Relaxed structures from a DFT study of a Ge dangling bond (backed by two Ge and one O) near the interface of SiO2 on Ge(001)

They can include metastable forms and reference structures, such as a clean host or a free molecule. Learned potentials proposed many of the starting structures, and made any amorphous part.

A reaction's end (Ge96H5O71Si30, net moment 1 μB), relaxed in r2SCAN:
202
Lattice="11.3532 0 0 0 11.3532 0 -0.0758 -0.4005 28.642" pbc="T T T"
O 11.328 5.688 0.37
O 5.635 11.207 0.374
Ge 9.819 10.109 0.645
Ge 6.927 6.861 0.796
Ge 10.266 4.369 0.894
Ge 6.692 1.106 1.05
Ge 3.639 3.686 1.045
Ge 1.995 1.842 1.102
Ge 1.129 6.786 1.145
Ge 4.501 10.037 1.054
Ge 8.425 5.466 2.157
Ge 11.165 8.572 2.156
Ge 0.049 2.732 2.303
Ge 5.647 8.327 2.318
Ge 8.432 11.268 2.281
Ge 5.456 2.724 2.359
Ge 2.701 5.46 2.429
Ge 2.849 11.288 2.371
Ge 9.811 7.018 3.585
Ge 1.323 9.835 3.647
Ge 9.89 1.323 3.665
Ge 7.016 4.111 3.658
Ge 4.181 6.934 3.713
Ge 7.088 9.768 3.722
Ge 4.218 1.267 3.878
Ge 1.316 4.11 3.885
Ge 8.446 2.716 5.092
Ge 5.628 5.536 5.117
Ge 11.213 5.613 5.113
Ge 2.735 8.389 5.079
Ge 8.47 8.357 5.138
Ge 11.289 11.242 5.105
Ge 2.768 2.687 5.243
Ge 5.661 11.175 5.178
Ge 9.824 4.166 6.53
Ge 1.326 6.985 6.539
Ge 7.024 6.96 6.546
Ge 4.163 9.779 6.535
Ge 9.886 9.8 6.536
Ge 1.323 1.273 6.589
Ge 7.065 1.284 6.555
Ge 4.215 4.133 6.576
Ge 11.259 2.739 7.939
Ge 5.588 8.367 7.943
Ge 5.628 2.698 7.977
Ge 2.762 5.555 7.951
Ge 8.424 5.552 7.981
Ge 11.286 8.397 7.985
Ge 2.756 11.203 7.971
Ge 8.468 11.213 7.96
Ge 4.188 1.27 9.38
Ge 9.869 1.308 9.356
Ge 1.346 4.125 9.374
Ge 7.03 4.126 9.405
Ge 4.182 6.964 9.375
Ge 9.852 6.967 9.402
Ge 1.343 9.812 9.412
Ge 7.006 9.796 9.352
Ge 11.272 -0.082 10.792
Ge 2.761 2.683 10.794
Ge 8.454 2.687 10.791
Ge 5.59 5.542 10.797
Ge 11.289 5.537 10.803
Ge 2.784 8.391 10.789
Ge 8.408 8.403 10.796
Ge 5.602 11.198 10.795
Ge 7.04 1.256 12.199
Ge 4.192 4.096 12.203
Ge 9.886 4.074 12.21
Ge 1.371 6.981 12.185
Ge 6.982 6.984 12.223
Ge 4.181 9.798 12.242
Ge 9.809 9.882 12.182
Ge 1.344 1.285 12.257
Ge 8.43 5.514 13.535
Ge 11.28 8.482 13.491
Ge 5.632 2.651 13.6
Ge 2.787 5.532 13.59
Ge 2.739 -0.169 13.675
Ge 8.405 -0.107 13.715
Ge 11.284 2.679 13.709
Ge 5.555 8.381 13.7
Ge 9.892 6.984 14.796
Ge 4.169 1.278 15.039
Ge 7.069 4.091 14.989
Ge 1.323 4.205 15.06
Ge 4.112 6.957 15.112
Ge 1.329 9.737 15.096
Ge 6.959 9.799 15.14
Ge 9.855 1.292 15.201
Ge 0.324 6.146 16.2
Ge 3.039 3.018 16.304
Ge 5.48 5.324 16.333
Ge 8.672 8.46 16.255
Ge 8.84 3.172 16.438
Ge 2.191 7.829 16.359
Ge 5.529 -0.094 16.527
Ge 11.022 10.884 16.505
O 9.946 9.525 16.822
O 4.217 4.212 16.888
O 6.636 1.014 17.355
O 10.792 5.957 17.745
O 6.447 5.697 17.79
O 8.254 7.664 17.767
H 2.484 8.175 17.817
O 4.586 10.457 17.824
O 2.464 2.36 17.857
O 8.332 2.794 18.104
O 5.684 8.105 18.131
O 0.024 -0.125 18.219
H 11.174 2.204 18.255
H 10.701 2.726 18.491
Si 6.92 7.097 18.46
Si 7.025 1.979 18.596
O 1.323 4.575 18.73
Si 5.169 9.412 18.926
O 5.845 2.998 18.968
Si 2.239 3.318 19.137
Si 0.143 5.584 19.153
O 8.96 10.668 19.285
Si 10.561 10.736 19.535
O 3.579 3.98 19.712
O 6.429 10.031 19.698
O 0.78 6.907 19.832
O 7.277 1.148 19.953
O 4.065 8.934 19.987
O 10.971 9.243 19.984
O 10.44 4.871 20.129
O 7.261 7.042 20.064
Si 5.09 3.755 20.155
Si 7.647 10.949 20.177
O 1.611 2.455 20.351
O 5.637 5.215 20.485
O 10.873 0.406 20.748
Si 0.481 8.176 20.788
O 9.545 2.632 21.239
Si 6.907 5.899 21.169
Si 9.599 4.246 21.349
O 8.109 4.835 21.289
O 1.849 8.891 21.287
Si 3.392 8.419 21.354
O 3.373 6.792 21.464
O 5.15 2.963 21.569
O 7.894 10.665 21.741
Si 10.46 1.457 21.896
Si 1.629 2.93 21.903
O 1.686 4.578 21.865
O 11.101 7.612 22.124
Si 2.704 5.708 22.479
O 0.379 2.183 22.577
O 4.163 9.09 22.61
O 6.506 6.399 22.668
O 2.903 2.45 22.757
O 10.332 4.607 22.75
Si 4.283 3.278 22.903
Si 8.198 0.065 23.14
O 9.693 0.664 23.081
O 3.918 4.847 23.133
O 7.191 1.305 23.375
O 4.869 0.15 23.549
O 1.831 6.593 23.521
Si 0.41 7.387 23.592
Si 4.346 10.022 23.921
O 5.121 2.728 24.149
Si 5.816 1.275 24.218
Si 9.941 5.15 24.216
O 8.358 5.372 24.164
Si 7.073 6.321 24.196
O 0.641 8.846 24.235
O 7.967 10.358 24.334
O 10.739 6.527 24.491
O 7.532 7.806 24.596
O 2.909 10.21 24.623
O 5.488 9.399 24.9
Si 7.089 9.258 25.127
Si 1.634 9.511 25.309
O 10.236 4.125 25.434
O 6.137 5.704 25.39
O 6.112 0.992 25.791
O 8.308 2.429 26.065
O 0.788 10.575 26.201
O 2.209 8.326 26.253
Si 9.208 3.672 26.602
H 9.635 7.946 26.628
O 7.505 9.335 26.7
Si 6.887 2.036 26.759
Si 6.536 4.959 26.797
O 6.016 3.419 26.853
O 8.168 4.896 26.951
Si 8.635 8.525 27.552
Si 2.437 8.35 27.845
Si 0.802 10.855 27.802
O 9.943 3.213 27.958
O 1.668 0.84 28.072
O 5.925 5.731 28.094
O 7.221 1.439 28.207
O 3.942 8.797 28.207
H 3.911 3.638 28.25
O 2.062 6.907 28.428
O 8.022 7.417 28.534
O 1.454 9.505 28.478
O 10.737 -0.324 28.557

A reaction's end (Ge96H5O71Si30, net moment 1 μB), relaxed in r2SCAN:
202
Lattice="11.3532 0 0 0 11.3532 0 -0.0758 -0.4005 28.642" pbc="T T T"
O 11.344 5.676 0.366
O 5.649 11.2 0.372
Ge 9.836 10.1 0.642
Ge 6.937 6.857 0.808
Ge 10.274 4.363 0.889
Ge 6.701 1.103 1.046
Ge 3.658 3.679 1.048
Ge 2.013 1.838 1.107
Ge 1.143 6.777 1.14
Ge 4.516 10.03 1.055
Ge 8.438 5.457 2.16
Ge 11.18 8.562 2.154
Ge 0.061 2.725 2.296
Ge 5.661 8.324 2.324
Ge 8.447 11.262 2.272
Ge 5.471 2.715 2.366
Ge 2.719 5.457 2.425
Ge 2.864 11.281 2.373
Ge 9.828 7.009 3.584
Ge 1.34 9.823 3.645
Ge 9.906 1.312 3.659
Ge 7.035 4.099 3.662
Ge 4.198 6.926 3.715
Ge 7.105 9.766 3.719
Ge 4.233 1.258 3.881
Ge 1.33 4.104 3.873
Ge 8.467 2.703 5.094
Ge 5.648 5.527 5.117
Ge 11.232 5.603 5.108
Ge 2.754 8.379 5.081
Ge 8.487 8.351 5.132
Ge 11.306 11.231 5.101
Ge 2.78 2.683 5.234
Ge 5.679 11.167 5.178
Ge 9.851 4.154 6.526
Ge 1.347 6.969 6.536
Ge 7.048 6.951 6.541
Ge 4.185 9.769 6.534
Ge 9.906 9.787 6.532
Ge 1.341 1.267 6.579
Ge 7.085 1.271 6.554
Ge 4.231 4.122 6.569
Ge 11.283 2.727 7.941
Ge 5.612 8.355 7.941
Ge 5.642 2.687 7.968
Ge 2.785 5.543 7.952
Ge 8.454 5.544 7.973
Ge 11.305 8.377 7.979
Ge 2.777 11.202 7.958
Ge 8.489 11.198 7.959
Ge 4.203 1.263 9.377
Ge 9.881 1.3 9.352
Ge 1.368 4.116 9.377
Ge 7.048 4.121 9.379
Ge 9.879 6.949 9.408
Ge 4.204 6.958 9.372
Ge 1.36 9.807 9.384
Ge 7.032 9.779 9.354
Ge 11.282 -0.11 10.773
Ge 2.786 2.677 10.803
Ge 8.464 2.692 10.774
Ge 5.63 5.537 10.784
Ge 11.317 5.52 10.82
Ge 2.797 8.396 10.766
Ge 8.435 8.382 10.805
Ge 5.62 11.186 10.787
Ge 1.376 1.227 12.23
Ge 7.067 1.237 12.176
Ge 9.912 4.036 12.214
Ge 4.263 4.076 12.192
Ge 1.419 6.98 12.175
Ge 7.023 6.955 12.239
Ge 4.214 9.771 12.227
Ge 9.841 9.853 12.187
Ge 2.894 5.556 13.547
Ge 11.316 8.46 13.516
Ge 5.677 2.63 13.603
Ge 8.474 5.488 13.574
Ge 8.411 -0.134 13.69
Ge 11.285 2.569 13.672
Ge 5.592 8.374 13.697
Ge 2.77 11.154 13.659
H 0.095 5.336 13.877
Ge 1.107 4.436 14.794
Ge 9.887 7.011 14.837
Ge 4.151 1.297 15.008
Ge 7.082 4.062 15.009
Ge 4.151 6.97 15.117
Ge 1.351 9.759 15.116
Ge 6.941 9.834 15.141
Ge 9.836 1.24 15.168
Ge 2.957 3.104 16.227
Ge 5.485 5.317 16.335
Ge 0.318 6.278 16.306
Ge 8.651 8.501 16.27
Ge 8.807 3.059 16.425
Ge 2.258 7.881 16.386
Ge 5.489 -0.064 16.535
Ge 11.009 10.898 16.513
H 9.906 4.114 16.573
O 9.972 9.512 16.848
O 4.188 4.222 16.864
O 6.621 1.018 17.358
O 2.356 2.411 17.762
O 6.446 5.701 17.791
O 8.213 7.707 17.778
H 2.582 8.236 17.834
O 4.576 10.473 17.843
O 10.809 6.127 17.856
O 8.398 2.702 18.122
O 5.638 8.098 18.15
O 11.29 -0.01 18.216
Si 6.893 7.109 18.468
Si 7.048 1.956 18.609
O 1.273 4.587 18.736
Si 5.138 9.414 18.943
O 5.901 3.021 18.968
Si 2.19 3.312 19.091
Si 0.139 5.621 19.227
O 8.937 10.604 19.327
Si 10.54 10.75 19.531
O 3.567 3.909 19.654
O 6.399 10.006 19.736
O 11.056 9.268 19.912
O 7.261 1.114 19.964
O 0.822 6.893 19.959
O 4.017 8.951 19.994
Si 5.079 3.75 20.129
O 10.404 4.888 20.148
O 7.233 7.041 20.07
Si 7.625 10.917 20.208
O 1.555 2.444 20.3
O 5.582 5.229 20.465
O 10.829 0.394 20.77
Si 0.483 8.219 20.821
O 9.508 2.634 21.243
Si 6.86 5.893 21.163
O 8.057 4.821 21.283
Si 9.555 4.247 21.351
Si 3.384 8.426 21.378
O 1.843 8.913 21.367
O 3.363 6.799 21.473
O 5.142 2.979 21.554
O 1.666 4.568 21.811
O 7.868 10.657 21.777
Si 10.427 1.464 21.902
Si 1.603 2.921 21.853
O 11.028 7.711 22.138
Si 2.659 5.706 22.455
O 0.357 2.193 22.556
O 4.191 9.079 22.62
O 2.885 2.433 22.69
O 10.293 4.617 22.749
O 6.459 6.385 22.665
Si 4.251 3.276 22.877
O 9.669 0.681 23.101
O 3.862 4.838 23.125
Si 8.178 0.075 23.165
O 7.169 1.318 23.386
O 1.753 6.581 23.475
O 4.859 0.149 23.551
Si 0.354 7.411 23.586
Si 4.345 10.02 23.929
O 5.075 2.729 24.134
Si 5.789 1.286 24.219
Si 9.901 5.161 24.212
O 8.315 5.365 24.162
Si 7.039 6.327 24.189
O 0.621 8.845 24.265
O 7.953 10.379 24.37
O 10.68 6.55 24.479
O 7.511 7.817 24.562
O 2.898 10.204 24.608
O 5.477 9.409 24.926
Si 7.079 9.257 25.136
Si 1.634 9.508 25.317
O 10.214 4.141 25.43
O 6.112 5.73 25.401
O 6.08 1.014 25.795
O 8.287 2.444 26.062
O 0.799 10.577 26.212
O 2.226 8.328 26.254
Si 9.191 3.683 26.6
H 9.636 7.921 26.628
O 7.501 9.3 26.709
Si 6.867 2.054 26.758
Si 6.522 4.978 26.801
O 5.999 3.438 26.851
O 8.153 4.909 26.951
Si 8.646 8.507 27.557
Si 2.452 8.345 27.846
Si 0.819 10.853 27.811
O 9.931 3.219 27.951
O 1.688 0.836 28.078
O 5.923 5.748 28.104
O 7.207 1.455 28.204
O 3.957 8.787 28.212
H 3.93 3.624 28.252
O 2.071 6.9 28.42
O 1.471 9.5 28.483
O 10.756 -0.326 28.569
O 8.046 7.412 28.562

A reaction's end (Ge96H3O71Si30, net moment 1 μB), relaxed in r2SCAN:
200
Lattice="11.3532 0 0 0 11.3532 0 -0.0758 -0.4005 28.642" pbc="T T T"
O 11.334 5.691 0.37
O 5.64 11.211 0.372
Ge 9.822 10.111 0.639
Ge 6.931 6.859 0.803
Ge 10.268 4.372 0.888
Ge 3.643 3.687 1.047
Ge 4.505 10.039 1.047
Ge 6.693 1.111 1.051
Ge 1.999 1.841 1.098
Ge 1.134 6.788 1.149
Ge 8.428 5.462 2.162
Ge 11.168 8.575 2.155
Ge 0.052 2.734 2.297
Ge 5.65 8.331 2.317
Ge 8.437 11.271 2.278
Ge 5.458 2.725 2.365
Ge 2.706 5.461 2.433
Ge 2.854 11.289 2.37
Ge 9.816 7.019 3.586
Ge 1.328 9.837 3.648
Ge 9.896 1.325 3.663
Ge 7.022 4.11 3.664
Ge 4.187 6.936 3.715
Ge 7.093 9.772 3.721
Ge 4.221 1.267 3.882
Ge 1.319 4.11 3.884
Ge 8.455 2.716 5.096
Ge 5.635 5.54 5.12
Ge 11.22 5.616 5.114
Ge 2.743 8.392 5.082
Ge 8.476 8.361 5.138
Ge 11.296 11.246 5.106
Ge 2.773 2.69 5.244
Ge 5.668 11.178 5.181
Ge 9.834 4.17 6.533
Ge 1.334 6.988 6.542
Ge 7.032 6.964 6.549
Ge 4.172 9.782 6.539
Ge 9.894 9.804 6.537
Ge 1.331 1.277 6.593
Ge 7.074 1.285 6.56
Ge 4.223 4.136 6.578
Ge 11.27 2.746 7.944
Ge 5.599 8.372 7.948
Ge 5.638 2.703 7.98
Ge 2.772 5.56 7.956
Ge 8.435 5.557 7.984
Ge 11.296 8.402 7.988
Ge 2.766 11.208 7.974
Ge 8.478 11.216 7.966
Ge 4.199 1.274 9.383
Ge 9.88 1.314 9.36
Ge 1.359 4.131 9.383
Ge 7.041 4.131 9.409
Ge 4.194 6.968 9.381
Ge 9.863 6.973 9.406
Ge 1.355 9.817 9.415
Ge 7.018 9.798 9.361
Ge 5.613 -0.15 10.801
Ge 11.285 -0.076 10.796
Ge 2.778 2.689 10.801
Ge 8.467 2.694 10.795
Ge 5.605 5.548 10.804
Ge 11.302 5.548 10.809
Ge 2.798 8.398 10.794
Ge 8.422 8.406 10.807
Ge 7.053 1.262 12.201
Ge 4.211 4.102 12.212
Ge 9.898 4.086 12.214
Ge 1.384 6.995 12.193
Ge 6.997 6.985 12.237
Ge 9.824 9.89 12.19
Ge 1.361 1.288 12.261
Ge 4.195 9.802 12.251
Ge 11.299 8.501 13.505
Ge 5.658 2.659 13.612
Ge 2.803 5.542 13.59
Ge 8.445 5.516 13.556
Ge 2.753 -0.164 13.685
Ge 8.414 -0.1 13.718
Ge 11.301 2.691 13.703
Ge 5.572 8.387 13.713
Ge 9.911 6.998 14.802
Ge 4.192 1.282 15.042
Ge 7.102 4.082 15.021
Ge 1.339 4.214 15.056
Ge 4.127 6.958 15.119
Ge 1.344 9.754 15.124
Ge 9.873 1.306 15.189
Ge 6.977 9.806 15.154
Ge 0.341 6.151 16.201
Ge 3.051 3.018 16.296
Ge 5.491 5.318 16.338
Ge 8.699 8.473 16.271
Ge 2.207 7.832 16.369
Ge 5.546 -0.086 16.542
Ge 8.886 3.166 16.483
Ge 11.025 10.921 16.52
O 9.967 9.547 16.839
O 4.225 4.208 16.9
O 6.652 1.022 17.372
O 10.799 5.957 17.739
O 2.444 2.335 17.826
O 6.462 5.705 17.788
O 8.28 7.666 17.777
H 2.503 8.165 17.83
O 4.6 10.467 17.84
O 8.414 2.725 18.145
O 5.713 8.122 18.12
O -0.049 -0.011 18.229
Si 6.938 7.103 18.459
Si 7.063 1.967 18.622
O 1.288 4.524 18.726
Si 5.17 9.407 18.934
O 5.908 3.022 18.978
Si 2.22 3.273 19.12
Si 0.127 5.559 19.151
O 8.94 10.622 19.323
Si 10.544 10.745 19.536
O 3.574 3.91 19.694
O 0.773 6.875 19.841
O 6.403 10.02 19.754
O 11.026 9.249 19.905
O 7.272 1.127 19.98
O 4.053 8.896 19.966
Si 5.093 3.751 20.145
O 10.403 4.858 20.11
O 7.262 7.037 20.065
Si 7.633 10.929 20.216
O 1.574 2.417 20.329
O 5.598 5.232 20.465
O 10.843 0.372 20.787
Si 0.48 8.175 20.76
O 9.529 2.615 21.243
Si 6.882 5.889 21.156
Si 9.568 4.23 21.333
O 8.07 4.806 21.272
Si 3.389 8.4 21.345
O 1.847 8.874 21.281
O 3.363 6.774 21.462
O 5.167 2.981 21.57
O 1.673 4.554 21.833
O 7.887 10.655 21.781
Si 10.442 1.448 21.915
Si 1.615 2.907 21.877
O 11.068 7.651 22.097
Si 2.674 5.691 22.464
O 0.369 2.176 22.577
O 4.167 9.079 22.593
O 2.903 2.425 22.71
O 10.307 4.608 22.729
O 6.481 6.387 22.656
Si 4.27 3.269 22.891
O 9.678 0.675 23.116
O 3.881 4.831 23.135
Si 8.188 0.067 23.174
O 7.175 1.306 23.394
O 1.781 6.576 23.487
O 4.863 0.136 23.557
Si 0.373 7.394 23.563
Si 4.342 10.003 23.913
O 5.088 2.716 24.149
O 8.328 5.35 24.148
Si 5.796 1.271 24.229
Si 9.914 5.15 24.194
Si 7.056 6.317 24.181
O 0.626 8.838 24.232
O 7.958 10.366 24.374
O 10.693 6.54 24.456
O 7.534 7.802 24.565
O 2.903 10.185 24.608
O 5.48 9.376 24.895
Si 7.08 9.24 25.13
Si 1.626 9.496 25.303
O 10.223 4.132 25.417
O 6.123 5.72 25.388
O 6.091 1.001 25.805
O 8.296 2.438 26.064
O 0.792 10.57 26.196
O 2.199 8.314 26.251
Si 9.2 3.682 26.592
H 9.633 7.931 26.627
O 7.483 9.286 26.708
Si 6.876 2.049 26.762
Si 6.53 4.974 26.793
O 6.008 3.434 26.851
O 8.162 4.909 26.939
Si 8.638 8.507 27.557
Si 2.438 8.35 27.843
Si 0.804 10.854 27.796
O 9.941 3.228 27.946
O 1.672 0.837 28.069
O 5.929 5.751 28.091
O 7.214 1.458 28.211
O 3.943 8.808 28.197
H 3.92 3.64 28.254
O 2.075 6.908 28.436
O 10.738 -0.324 28.547
O 1.453 9.503 28.475
O 8.053 7.408 28.566

A reaction's end (Ge96H5O71Si30, net moment 1 μB), relaxed in HSE06:
202
Lattice="11.3532 0 0 0 11.3532 0 -0.0758 -0.4005 28.642" pbc="T T T"
O 11.311 5.699 0.39
O 5.626 11.207 0.388
Ge 9.834 10.108 0.639
Ge 6.922 6.865 0.799
Ge 10.262 4.374 0.901
Ge 6.683 1.104 1.049
Ge 1.992 1.841 1.105
Ge 3.639 3.682 1.05
Ge 1.127 6.788 1.139
Ge 4.501 10.033 1.062
Ge 8.421 5.468 2.16
Ge 11.168 8.573 2.158
Ge 0.047 2.733 2.304
Ge 5.644 8.323 2.328
Ge 8.433 11.264 2.27
Ge 5.452 2.717 2.369
Ge 2.698 5.462 2.426
Ge 2.844 11.285 2.372
Ge 9.807 7.02 3.584
Ge 9.884 1.322 3.66
Ge 7.011 4.111 3.658
Ge 4.174 6.932 3.717
Ge 1.319 9.835 3.651
Ge 7.089 9.768 3.72
Ge 4.21 1.264 3.883
Ge 1.313 4.112 3.884
Ge 8.441 2.714 5.089
Ge 5.622 5.534 5.117
Ge 11.207 5.615 5.11
Ge 2.729 8.388 5.081
Ge 8.467 8.357 5.138
Ge 11.281 11.242 5.103
Ge 2.762 2.688 5.242
Ge 5.659 11.171 5.176
Ge 9.82 4.165 6.525
Ge 1.32 6.984 6.538
Ge 7.019 6.958 6.543
Ge 4.159 9.777 6.533
Ge 9.881 9.8 6.535
Ge 1.317 1.272 6.587
Ge 7.06 1.283 6.552
Ge 4.21 4.132 6.576
Ge 11.251 2.738 7.936
Ge 2.755 5.553 7.948
Ge 5.582 8.364 7.94
Ge 5.622 2.695 7.974
Ge 8.418 5.548 7.977
Ge 11.279 8.395 7.983
Ge 2.75 11.2 7.966
Ge 8.461 11.211 7.957
Ge 6.998 9.794 9.348
Ge 4.181 1.266 9.375
Ge 9.862 1.306 9.354
Ge 1.339 4.122 9.37
Ge 7.024 4.123 9.402
Ge 4.176 6.961 9.372
Ge 9.845 6.963 9.397
Ge 1.336 9.81 9.409
Ge 11.264 -0.086 10.79
Ge 2.752 2.678 10.786
Ge 8.446 2.683 10.788
Ge 5.583 5.538 10.794
Ge 11.281 5.534 10.797
Ge 2.776 8.387 10.784
Ge 8.4 8.399 10.788
Ge 5.592 11.195 10.792
Ge 7.031 1.252 12.196
Ge 4.183 4.088 12.195
Ge 9.879 4.072 12.205
Ge 1.362 6.977 12.179
Ge 6.975 6.984 12.216
Ge 4.168 9.795 12.238
Ge 9.798 9.876 12.176
Ge 1.337 1.283 12.252
Ge 8.423 5.513 13.527
Ge 11.271 8.476 13.484
Ge 5.619 2.645 13.595
Ge 2.776 5.523 13.579
Ge 2.726 -0.173 13.674
Ge 8.392 -0.118 13.707
Ge 11.275 2.676 13.701
Ge 5.544 8.377 13.689
Ge 9.889 6.976 14.793
Ge 4.16 1.27 15.04
Ge 7.054 4.095 14.974
Ge 1.315 4.198 15.053
Ge 4.103 6.948 15.093
Ge 1.313 9.732 15.091
Ge 6.943 9.791 15.134
Ge 9.851 1.278 15.18
Ge 0.323 6.138 16.196
Ge 8.658 8.45 16.243
Ge 3.028 3.011 16.302
Ge 5.463 5.321 16.325
Ge 2.186 7.822 16.34
Ge 8.824 3.154 16.405
Ge 5.523 -0.098 16.532
Ge 11.002 10.874 16.501
O 9.901 9.544 16.805
O 4.212 4.199 16.86
O 6.628 1.007 17.356
O 8.243 7.626 17.736
O 6.404 5.707 17.787
O 10.818 5.956 17.751
H 2.486 8.163 17.798
O 4.588 10.46 17.833
O 2.457 2.369 17.857
O 8.326 2.791 18.071
O 5.7 8.129 18.132
O -0.006 -0.128 18.209
H 11.187 2.23 18.197
H 10.69 2.725 18.442
Si 6.911 7.093 18.452
Si 7.037 1.97 18.588
O 1.339 4.581 18.748
Si 5.169 9.42 18.937
O 5.859 2.978 18.986
Si 2.255 3.323 19.142
Si 0.16 5.591 19.161
O 8.96 10.618 19.314
Si 10.56 10.732 19.539
O 3.601 3.983 19.696
O 6.411 10.05 19.725
O 0.788 6.916 19.84
O 7.321 1.142 19.938
O 4.068 8.918 19.988
O 11.007 9.257 19.995
O 10.462 4.88 20.14
O 7.256 7.037 20.052
Si 5.101 3.742 20.163
Si 7.65 10.942 20.189
O 1.643 2.457 20.36
O 5.663 5.192 20.501
O 10.863 0.422 20.735
Si 0.501 8.182 20.8
O 9.556 2.649 21.248
Si 6.924 5.902 21.168
O 8.138 4.858 21.293
O 1.868 8.887 21.302
Si 9.62 4.26 21.358
Si 3.409 8.417 21.365
O 3.387 6.793 21.492
O 5.13 2.953 21.575
O 7.886 10.673 21.755
Si 10.464 1.466 21.891
Si 1.643 2.928 21.91
O 1.707 4.572 21.874
O 11.118 7.622 22.134
Si 2.713 5.704 22.497
O 0.387 2.181 22.568
O 4.186 9.098 22.608
O 6.526 6.406 22.663
O 2.901 2.447 22.783
O 10.345 4.614 22.763
Si 4.28 3.273 22.916
Si 8.207 0.07 23.148
O 9.698 0.669 23.073
O 3.922 4.841 23.15
O 7.2 1.306 23.394
O 1.832 6.582 23.533
O 4.88 0.156 23.558
Si 0.42 7.388 23.601
Si 4.364 10.025 23.921
Si 5.823 1.278 24.228
O 5.128 2.728 24.153
Si 9.949 5.157 24.224
O 8.369 5.381 24.166
Si 7.087 6.33 24.191
O 0.657 8.844 24.246
O 7.987 10.363 24.34
O 10.746 6.533 24.498
O 7.544 7.814 24.585
O 2.927 10.207 24.618
O 5.508 9.406 24.895
Si 7.106 9.262 25.124
Si 1.653 9.516 25.309
O 10.235 4.132 25.442
O 6.151 5.72 25.387
O 6.112 1.006 25.801
O 8.307 2.439 26.081
O 0.811 10.584 26.195
O 2.23 8.337 26.254
Si 9.207 3.681 26.609
H 9.62 7.901 26.643
O 7.522 9.332 26.694
Si 6.883 2.053 26.766
O 6.015 3.437 26.846
Si 6.541 4.973 26.792
O 8.169 4.905 26.951
Si 8.639 8.52 27.558
Si 2.44 8.352 27.846
Si 0.813 10.861 27.794
O 9.936 3.227 27.966
O 1.666 0.847 28.077
O 5.937 5.741 28.091
O 7.196 1.463 28.217
O 3.941 8.777 28.233
H 3.916 3.632 28.254
O 2.039 6.912 28.414
O 10.745 -0.334 28.541
O 1.467 9.515 28.472
O 8.004 7.459 28.574
